Relaxed surfaces of TcNi2B2 (Pmmn)

Miller indices refer to the conventional cell with roughly a = 3.0 Å, b = 4.5 Å, c = 6.8 Å. A slab's termination, or an adsorbate's site, needn't be the most stable one. Unless it was free, the lattice is the bulk crystal's, which may come from another functional.

A (001) slab (8 B, 8 Ni and 4 Tc atoms), relaxed in r2SCAN:
20
Lattice="3.0635 0 0 0 4.4598 0 0 0 27.0692" pbc="T T F"
Ni 1.532 2.23 7.366
Ni 1.532 0 8.403
B 0 1.339 8.406
B 0 3.121 8.406
Tc 1.532 2.23 9.867
Tc 0 0 10.574
Ni 0 2.23 11.948
B 1.532 0.895 11.999
B 1.532 3.565 11.999
Ni 0 0 13.198
Ni 1.532 2.23 13.871
Ni 1.532 0 15.121
B 0 1.335 15.07
B 0 3.125 15.07
Tc 1.532 2.23 16.495
Tc 0 0 17.203
B 1.532 0.891 18.663
Ni 0 2.23 18.667
B 1.532 3.569 18.663
Ni 0 0 19.704

A (112) slab (24 B, 24 Ni and 12 Tc atoms), relaxed in r2SCAN:
60
Lattice="5.4106 0 0 -1.9415 8.3506 0 0 0 25.4646" pbc="T T F"
B 0.953 3.48 7.357
B 1.51 6.822 7.541
B 0.003 7.701 7.498
Ni 3.52 0.538 7.647
Tc 2.605 4.797 7.637
B 2.456 2.609 7.707
Ni 4.456 2.948 7.717
Ni 3.473 7.254 7.723
Ni 1.026 1.2 7.972
Tc -0.109 5.443 7.954
B 4.825 1.731 9.195
B 3.781 6.294 9.402
Tc 0.925 3.421 9.547
Ni 2.853 1.637 9.634
Ni -0.035 7.635 9.559
Ni 1.82 5.938 9.664
Ni 2.778 8.181 9.95
Tc 3.607 4.053 9.952
B 0.9 1.25 10.093
B -0.14 5.583 10.139
B 3.018 0.346 11.204
B 1.996 4.764 11.353
Tc 4.637 1.924 11.481
Ni 3.658 6.149 11.491
Ni 1.066 0.079 11.756
Ni 0.04 4.364 11.789
Ni 0.999 6.662 11.909
Tc 1.924 2.526 11.964
B 2.556 8.088 12.032
B 3.471 4.176 12.204
B -0.559 7.131 13.26
B 0.356 3.219 13.432
Tc 2.93 0.43 13.5
Ni 1.914 4.645 13.556
Ni 3.788 2.878 13.708
Ni 2.872 6.943 13.676
Tc 0.216 1.033 13.983
Ni -0.746 5.158 13.974
B 0.916 6.544 14.111
B 1.836 2.611 14.26
B 3.052 5.724 15.325
B 3.954 1.706 15.372
Ni 0.134 3.126 15.515
Tc -0.694 7.254 15.513
Ni 2 1.319 15.83
Ni 1.092 5.369 15.801
Ni 2.947 3.672 15.906
Tc 1.987 7.887 15.917
B -0.869 5.013 16.063
B 0.029 1.226 16.269
Ni 3.827 1.757 17.492
Tc 3.021 5.864 17.51
Ni 0.397 0.008 17.748
Ni -0.561 4.053 17.742
B 2.398 0.347 17.757
Ni 1.334 2.419 17.818
Tc 0.307 6.51 17.828
B 1.402 4.485 17.924
B 2.909 3.606 17.966
B 1.959 7.827 18.108

A (013) slab (24 B, 24 Ni and 12 Tc atoms), relaxed in r2SCAN:
60
Lattice="3.0635 0 0 0 14.941 0 0 0 25.7939" pbc="T T F"
B 0 0.464 7.538
Ni 1.532 1.794 7.781
Ni 1.532 4.372 7.845
B 1.532 7.779 7.75
Ni 0 9.12 7.83
Tc 0 11.817 7.866
Tc 1.532 14.103 8.103
Ni 0 6.696 8.183
B 0 3.047 8.371
B 1.532 10.331 8.511
B 0 4.679 9.116
B 1.532 11.906 9.409
Ni 1.532 8.397 9.717
Tc 0 0.907 9.758
Ni 1.532 5.804 9.886
Ni 0 13.201 9.986
Tc 1.532 3.179 10.101
Ni 0 10.582 10.093
B 0 7.021 10.411
B 1.532 14.395 10.553
B 0 8.644 11.189
B 1.532 1.035 11.42
Tc 0 4.845 11.734
Ni 1.532 12.322 11.695
Ni 1.532 9.789 11.863
Ni 0 2.254 11.992
Tc 1.532 7.195 12.061
Ni 0 14.639 12.069
B 0 11.011 12.385
B 1.532 3.414 12.642
B 0 12.631 13.152
B 1.532 5.034 13.408
Ni 1.532 1.406 13.725
Tc 0 8.85 13.732
Ni 1.532 13.791 13.802
Ni 0 6.256 13.931
Ni 0 3.723 14.099
Tc 1.532 11.2 14.06
B 0 0.069 14.374
B 1.532 7.401 14.604
B 0 1.65 15.241
B 1.532 9.024 15.383
Ni 1.532 5.463 15.701
Tc 0 12.866 15.693
Ni 1.532 2.844 15.808
Ni 0 10.241 15.908
Tc 1.532 0.197 16.036
Ni 0 7.648 16.077
B 0 4.139 16.385
B 1.532 11.366 16.678
B 0 5.714 17.283
B 1.532 12.998 17.423
Ni 1.532 9.349 17.611
Tc 0 1.942 17.69
Tc 1.532 4.228 17.928
Ni 0 11.673 17.949
Ni 1.532 6.924 17.964
B 0 8.266 18.044
Ni 0 14.251 18.013
B 1.532 0.64 18.256

A (012) slab (16 B, 16 Ni and 8 Tc atoms), relaxed in r2SCAN:
40
Lattice="3.0635 0 0 0 11.1259 0 0 0 25.581" pbc="T T F"
B 0 10.568 7.437
Tc 1.532 9.272 7.904
Ni 1.532 0.718 7.976
Ni 1.532 3.208 8.511
B 0 1.811 8.771
B 1.532 6.574 8.977
Ni 0 5.386 9.23
Ni 0 7.799 9.367
Tc 0 10.497 9.737
B 0 3.253 9.832
B 1.532 8.91 10.258
Tc 1.532 1.611 10.505
Ni 1.532 4.237 10.777
Ni 1.532 6.803 11.079
B 1.532 10.306 11.419
B 0 5.336 11.521
Ni 0 8.9 11.806
Ni 0 0.312 12.146
Tc 0 2.929 12.4
B 0 6.796 12.568
B 1.532 1.343 13.013
Tc 1.532 5.21 13.181
Ni 1.532 7.827 13.435
Ni 1.532 10.365 13.775
B 1.532 2.803 14.06
B 0 8.959 14.162
Ni 0 1.336 14.502
Ni 0 3.902 14.804
Tc 0 6.528 15.076
B 0 10.355 15.323
B 1.532 4.886 15.749
Tc 1.532 8.768 15.844
Ni 1.532 0.34 16.214
Ni 1.532 2.753 16.351
B 0 1.565 16.604
B 1.532 6.328 16.81
Ni 0 4.931 17.07
Ni 0 7.421 17.605
Tc 0 9.993 17.677
B 1.532 8.697 18.144
